Relaxed structures from a DFT study of interstitial O near the interface of amorphous HfO2 on amorphous In3GaZn2O8

They can include metastable forms and reference structures, such as a clean host or a free molecule. Learned potentials proposed many of the starting structures, and made any amorphous part.

A periodic cell (Ga20Hf80In60O321Zn40, charge -2), relaxed in HSE06:
521
Lattice="11 11 0 -11 11 0 0 0 26.6804" pbc="T T T"
O 4.338 5.752 0.328
In 1.726 9.236 0.267
O 4.347 16.803 0.322
In 1.712 20.252 0.25
O -5.959 11.044 0.534
O 5.053 11.011 0.533
O -7.531 8.301 0.717
O 3.482 8.273 0.729
Ga 0.848 15.073 0.729
Ga 0.838 4.079 0.761
O -0.49 5.395 0.927
In -1.343 12.825 0.939
O -0.48 16.396 0.9
In -1.357 1.822 0.967
O 0.411 7.786 1.132
Zn -5.923 12.902 1.11
Zn 5.079 12.875 1.092
O 0.399 18.798 1.111
O -3.965 5.319 1.436
Zn -4.092 7.411 1.424
Zn 6.911 7.399 1.421
O -3.969 16.309 1.429
O -3.569 9.676 1.476
O 7.427 9.665 1.471
O -2.139 7.366 1.587
O -2.137 18.354 1.574
In -1.374 9.403 1.799
In -1.388 20.401 1.784
O 0.608 2.589 1.925
O 0.718 10.208 1.91
In -9.085 11.945 1.926
In 1.91 11.936 1.93
O 0.614 13.591 1.897
O 0.701 21.224 1.89
O 1.94 5.065 1.977
In -6.149 9.532 1.954
In 4.857 9.51 1.969
O 1.947 16.064 1.952
In 3.67 6.514 2.105
In 3.658 17.537 2.098
Zn -3.775 11.419 2.3
Zn 7.218 11.407 2.309
In -2.097 16.271 2.333
In -2.099 5.272 2.36
Ga 0.738 6.463 2.414
O -7.429 13.155 2.445
O 3.566 13.152 2.421
Zn 5.94 15.129 2.433
Ga 0.731 17.459 2.376
O -1.747 11.416 2.476
O 9.232 11.409 2.496
O -4.539 13.295 2.507
O 6.436 13.278 2.531
Zn -5.047 15.14 2.468
O -1.832 3.206 2.774
O -5.63 7.639 2.754
O 5.384 7.618 2.768
O -1.813 14.213 2.754
O -7.891 10.413 2.924
O 3.119 10.405 2.943
Zn 3.023 3.82 3.277
O 2.133 7.354 3.271
Zn 3.03 14.819 3.264
O 2.106 18.363 3.253
O 4.604 16.043 3.428
O 4.608 5.035 3.457
O -5.237 10.719 3.551
O 5.777 10.693 3.561
O -0.493 16.951 3.64
O -0.511 5.991 3.662
In 1.55 9.24 3.729
In 1.516 20.257 3.685
Zn 4.232 11.855 3.832
O -0.727 9.109 3.896
Zn -6.805 11.84 3.87
O -0.756 20.096 3.872
In 0.001 3.328 4.012
Zn -3.208 13.434 3.96
Zn 7.764 13.436 3.992
In 0.008 14.379 3.987
O -3.118 5.63 4.237
O -3.095 16.625 4.23
O 0.641 1.266 4.328
O 0.658 12.305 4.31
In -1.048 11.127 4.525
In 9.918 11.106 4.546
In -5.254 6.59 4.653
In 5.762 6.577 4.684
In -1.785 7.4 4.658
In -1.766 18.379 4.655
O 1.844 3.988 4.758
O -3.742 8.109 4.839
O 1.86 14.984 4.759
O 7.276 8.093 4.88
O -2.984 11.673 4.929
O 7.991 11.679 4.973
In -4.388 9.942 5.321
In 6.625 9.93 5.348
O -7.553 12.288 5.533
O 3.467 12.321 5.483
O -1.214 3.677 5.628
O -1.195 14.671 5.631
O 3.836 6.874 5.724
O -9.178 9.319 5.731
O -3.924 14.077 5.665
O 7.043 14.1 5.696
O 3.799 17.917 5.666
Ga -2.933 4.657 5.849
O 1.837 9.176 5.791
Ga -2.908 15.644 5.842
In 2.598 5.224 6.241
In 2.583 16.271 6.223
O -4.711 5.536 6.345
O -6.278 9.691 6.33
O 4.714 9.694 6.322
In -9.497 12.076 6.274
In 1.525 12.184 6.251
O -4.675 16.476 6.345
O -1.157 7.93 6.544
Ga -7.686 8.475 6.515
O -0.325 11.023 6.532
O 10.617 10.995 6.549
O -1.047 18.875 6.518
Ga 3.363 8.424 6.585
Ga 4.25 11.403 6.891
In -3.377 12.416 6.944
Zn -5.493 14.568 6.852
Zn 5.489 14.611 6.902
Zn 0.279 9.148 6.972
Ga -6.768 11.377 6.951
In 7.577 12.427 6.997
Zn 0.317 20.152 7.007
O -3.548 10.351 7.183
O 7.375 10.368 7.241
O -2.206 5.3 7.431
O -5.437 12.541 7.383
O 5.522 12.591 7.412
O -2.191 16.293 7.447
O 3.831 4.202 7.49
O 1 5.5 7.476
O 3.814 15.289 7.51
O 0.996 16.499 7.474
In -0.456 3.954 7.664
In -0.44 14.961 7.668
O 0.826 2.233 7.909
Ga -1.921 7.038 7.919
O -8.303 11.234 7.926
O 2.712 11.288 7.856
O 0.854 13.264 7.929
Ga -1.824 18.037 7.917
O -1.934 2.309 8.057
O -1.911 13.277 8.057
Zn -4.713 6.087 8.167
Zn -4.507 16.972 8.19
O 2.73 19.112 8.228
O 2.936 8.066 8.377
In -0.686 11.546 8.576
In 10.242 11.561 8.584
O -3.44 18.556 8.618
O -3.52 7.562 8.718
O -4.644 14.975 8.771
O 6.307 15.132 8.806
O 0.508 9.714 8.868
O 0.397 20.745 8.902
Zn 1.383 6.667 9.002
Zn 1.434 17.706 8.987
In 6.984 9.539 9.102
In -3.96 9.674 9.079
O -0.669 6.999 9.253
O -0.591 18.006 9.293
Zn -5.556 12.316 9.413
Zn 5.394 12.303 9.445
Zn -8.922 12.922 9.373
Zn 2.085 13.022 9.418
In 4.34 4.389 9.537
In 2.616 9.886 9.466
O -5.964 10.387 9.535
In -8.462 9.757 9.564
O 4.987 10.377 9.556
In 4.284 15.489 9.566
O -1.937 10.018 9.708
O -3.686 12.192 9.716
O 7.262 12.354 9.714
In -2.96 14.308 9.748
In -3.006 3.402 9.759
O -0.996 4.235 9.778
O 5.388 6.291 9.804
O -5.792 6.452 9.843
O 8.946 10.054 9.758
O -0.963 15.214 9.789
O -7.033 13.395 9.875
O 3.972 13.479 9.897
O 2.692 5.615 10.18
Ga -0.508 8.754 10.264
O 2.613 16.653 10.261
Ga -0.587 19.803 10.318
O -0.628 1.19 10.529
O -0.566 12.191 10.516
In 3.817 7.276 10.682
O 1.187 7.828 10.734
O 2.306 11.495 10.73
Ga -1.233 5.901 10.779
O -8.761 11.434 10.752
Ga -1.236 16.898 10.765
O 1.306 19.058 10.763
In -4.043 7.058 10.993
O 1.611 2.97 11.133
O 6.474 8.934 11.129
O -3.004 16.198 11.109
O -3.032 5.274 11.164
O -4.334 9.087 11.157
In 8.444 11.619 11.247
O 1.621 13.983 11.197
In 3.692 18.19 11.178
O -1.87 7.657 11.32
In -2.451 11.544 11.255
In -4.047 17.943 11.301
O -1.868 18.656 11.316
O 3.422 9.109 11.4
O -7.413 9.172 11.496
Ga -5.829 10.132 11.499
In -0.408 3.019 11.606
Ga 5.054 10.084 11.565
In -0.412 14.024 11.603
O -2.497 2.727 11.782
O -2.504 13.671 11.771
Zn -10.331 11.328 11.85
Zn 0.774 11.383 11.879
In -7.486 12.882 11.917
In 3.601 12.922 11.947
In 2.008 4.799 12.039
O 3.984 4.002 12.083
O -0.158 5.209 12.148
O -0.184 9.675 12.061
O 4.019 15.077 12.13
In 2.001 15.78 12.135
O -0.312 20.657 12.131
O 5.418 11.836 12.177
O -5.59 11.872 12.206
O -0.168 16.242 12.175
O 5.053 6.736 12.464
O -5.648 6.762 12.551
In 1.305 8.266 12.762
In 1.169 19.308 12.847
Zn -2.942 4.219 12.938
Zn -2.995 15.201 12.891
O 8.022 10.641 12.968
O -2.922 10.69 13.038
In -1.885 8.779 13.087
O -0.189 1.494 13.17
Ga 4.871 5.076 13.239
O -0.206 12.517 13.159
O 2.519 17.608 13.175
In -2.108 19.712 13.179
Ga 4.963 16.104 13.292
O 2.197 6.428 13.409
O 4.971 9.79 13.546
O 2.553 12.031 13.529
O -3.423 18.076 13.533
O -8.39 11.983 13.569
O -5.808 9.853 13.677
O -4.67 15.111 13.747
O 6.39 15.125 13.808
O 1.219 3.876 13.902
O -0.358 7.511 13.889
Zn 5.823 8.012 13.903
O -0.458 18.492 13.927
Zn -5.146 8.048 13.99
O 1.183 14.925 13.962
O -3.297 7.728 14.084
Hf -4.656 11.407 14.209
Zn -7.644 10.344 14.327
Zn 3.281 10.385 14.31
Hf 6.412 11.134 14.291
O -1.753 4.618 14.413
Hf 0.061 5.606 14.361
O -1.852 15.559 14.421
Hf -0.08 16.563 14.381
O 2.177 8.75 14.65
Hf 1.195 2.033 14.678
Zn -1.246 11.725 14.68
Zn 9.803 11.741 14.73
Hf 1.16 13.024 14.711
O 2.188 19.761 14.658
O 4.247 5.23 14.987
O 7.136 9.241 14.954
O 4.285 16.306 15.012
O -5.809 12.911 15.08
O 5.248 12.879 15.156
Hf 3.058 6.942 15.339
Zn -2.826 17.563 15.335
O -10.526 10.936 15.415
O 0.465 10.961 15.371
O -2.948 11.445 15.396
O 8.071 11.676 15.385
Hf 3.115 17.996 15.353
Zn -2.699 6.711 15.551
O 4.825 7.855 15.604
O -0.523 2.463 15.696
O -6.133 7.994 15.675
O -0.589 13.435 15.676
Hf -5.223 14.887 15.729
Hf 5.83 14.844 15.773
O 1.449 16.929 15.8
O 1.493 5.786 15.933
O 3.082 10.741 16.249
O -5.15 10.777 16.196
O -8.534 13.37 16.234
O 2.434 13.389 16.25
O -1.029 16.91 16.234
O -0.97 5.976 16.252
O -7.885 10.712 16.288
O 5.78 10.814 16.319
Hf -1.709 3.91 16.43
O -4.063 5.47 16.369
O -3.542 13.805 16.379
O -4.098 16.426 16.366
O 7.499 13.892 16.477
Hf -1.768 14.851 16.459
Hf 1.367 9.728 16.632
Hf -9.632 9.734 16.688
Hf 6.131 8.869 16.764
Hf -6.671 12.213 16.85
Hf 4.321 12.206 16.889
O -3.157 18.746 17.012
O -3.365 7.958 17.056
O 2.438 7.832 17.239
Hf -5.194 8.942 17.198
Hf -3.227 11.932 17.323
Hf 7.789 11.98 17.327
O -6.335 14.39 17.326
O 2.484 18.828 17.267
O -0.227 8.313 17.375
O 4.657 14.41 17.35
O -0.191 19.291 17.392
O 0.118 4.123 17.643
O 0.132 15.142 17.608
Hf 0.609 17.396 17.623
Hf 0.635 6.452 17.67
O -1.539 10.71 17.676
O 9.45 10.701 17.693
Hf 1.997 3.331 17.9
Hf 2.034 14.339 17.928
O -2.355 4.692 18.227
O -2.385 15.669 18.242
O -1.745 2.091 18.28
Hf -3.917 6.033 18.322
O 5.369 7.634 18.299
Hf -1.966 8.833 18.345
O -5.061 12.288 18.338
O -1.771 13.108 18.251
Hf -3.895 17.047 18.319
Hf -1.948 19.806 18.341
O -5.701 7.419 18.435
O 7.18 9.947 18.403
O 1.296 10.667 18.441
O 5.989 12.303 18.371
O -6.517 9.917 18.535
O -3.79 10.04 18.527
O -9.711 10.683 18.487
O 2.19 5.176 18.734
O -7.638 12.916 18.683
O 3.384 12.973 18.736
O 2.169 16.233 18.694
O 4.115 10.252 18.774
O 0.905 2.141 19.136
O 0.878 13.147 19.064
Hf -0.516 0.583 19.241
Hf -0.475 11.572 19.212
Hf 3.687 8.229 19.321
O -5.088 15.892 19.285
O 5.962 15.855 19.315
Hf -7.381 8.164 19.396
Hf -5.758 14.044 19.422
Hf -0.926 14.676 19.439
Hf -0.957 3.7 19.452
O -0.308 5.909 19.523
O -2.657 7.215 19.496
Hf 5.268 14.024 19.459
O -0.317 16.9 19.52
O -2.666 18.21 19.526
O 1.506 7.743 19.734
O 1.516 18.758 19.782
Hf 5.889 10.671 19.947
O -0.971 9.493 20.002
Hf -5.116 10.712 20.027
Hf 2.632 11.533 19.983
O -0.968 20.493 19.998
Hf -8.504 11.703 20.086
O -4.174 13.522 20.503
O 6.877 13.552 20.528
Hf 1.551 5.817 20.617
O 3.648 6.625 20.628
Hf 1.538 16.81 20.628
O -1.162 1.963 20.725
O -6.481 12.058 20.731
O -1.105 12.93 20.712
O 3.63 17.575 20.664
O -2.266 4.548 20.757
O -8.278 9.746 20.762
O 4.632 12.063 20.76
O -2.231 15.494 20.771
O -5.932 9.044 20.917
O 5.097 9.01 20.863
O 2.724 9.641 20.854
O 0.718 11.168 20.945
O 0.496 4.015 21.041
O -10.36 11.21 21.012
O 0.564 14.982 20.991
Hf -1.693 6.387 21.128
O -6.709 14.709 21.129
Hf -1.7 17.36 21.141
Hf 0.722 9.069 21.206
O 4.321 14.712 21.167
Hf 0.711 20.103 21.197
O 7.341 10.63 21.311
O -3.692 10.669 21.39
O -8.694 12.944 21.723
O 2.392 12.861 21.65
O 0.114 6.996 21.898
O 0.104 17.989 21.895
Hf -3.494 3.544 22.035
Hf 0.445 13.117 22.009
Hf -3.516 14.524 22.016
Hf 0.327 2.181 22.08
O -2.951 7.64 22.113
O -2.94 18.632 22.121
Hf 4.399 5.519 22.177
Hf 4.39 16.496 22.235
O -4.59 5.255 22.402
O -4.587 16.242 22.369
O 2.283 5.66 22.516
O 2.258 16.648 22.538
Hf 3.915 9.117 22.575
Hf -7.101 9.165 22.6
Hf 8.202 9.558 22.644
Hf 4.189 13.126 22.623
Hf -6.843 13.174 22.64
Hf -2.792 9.558 22.668
O -0.779 9.424 22.798
O 1.963 19.577 22.833
O -0.78 20.428 22.796
O 1.961 8.558 22.885
O -2.149 5.379 23.104
O 4.248 11 23.119
O -6.794 11.061 23.13
O -2.166 16.367 23.105
O -2.079 2.638 23.303
O -6.214 7.402 23.291
O 4.828 7.364 23.272
O -4.812 13.382 23.269
O 6.222 13.383 23.277
O -2.143 13.626 23.301
O 4.046 4.076 23.609
O 4.044 15.048 23.643
O 0.607 0.695 23.73
O 0.635 11.656 23.705
O 0.443 3.273 23.83
Hf -3.728 6.615 23.808
Hf 1.358 6.859 23.819
O 0.437 14.216 23.771
Hf -3.752 17.621 23.8
Hf 1.346 17.877 23.815
O 8.618 10.937 24.241
O -3.714 8.674 24.271
O 7.255 8.691 24.251
O -2.377 10.933 24.263
O 3.22 12.797 24.535
Hf -1.259 15.184 24.516
Hf -1.27 4.225 24.561
O -7.778 12.865 24.569
Hf -0.475 10.254 24.681
Hf -3.471 12.729 24.689
Hf 7.551 12.723 24.686
Hf -0.491 21.267 24.681
O -0.064 5.921 24.924
O -7.259 9.236 24.861
O 3.755 9.187 24.86
O -4.856 11.206 24.948
O -0.076 16.911 24.892
O -5.239 5.824 25.004
O 5.761 5.796 25.008
O 2.819 6.297 25.044
O 6.144 11.225 24.958
O 2.809 17.327 25.049
Hf 1.195 12.896 25.233
O 0.58 19.516 25.235
Hf 1.175 1.916 25.266
O 0.581 8.506 25.26
Hf -6.863 11.15 25.266
Hf 4.137 11.102 25.25
O -2.949 3.527 25.505
O -2.589 6.286 25.504
O -2.925 14.525 25.516
O -2.613 17.333 25.493
Hf 3.864 4.324 25.578
Hf -6.51 7.42 25.583
Hf 4.493 7.383 25.596
Hf 3.869 15.363 25.6
Hf -3.689 9.91 26.079
Hf 7.293 9.903 26.074
O -0.15 0.582 26.196
O -0.397 3.128 26.22
O -1.692 9.167 26.23
O -0.133 11.582 26.181
O -0.376 14.125 26.184
O -1.702 20.17 26.215
O 2.173 3.522 26.291
Zn -4.226 4.72 26.307
O 2.182 14.516 26.254
Zn -4.229 15.697 26.304
Hf -0.975 18.119 26.345
Hf -0.963 7.124 26.371
O -5.708 14.17 26.369
O 5.276 14.215 26.425
O -8.62 11.315 26.504
O 2.394 11.288 26.507
O -4.956 8.325 26.56
O 6.05 8.301 26.556
O -3.039 11.975 26.64
O 7.96 11.972 26.643
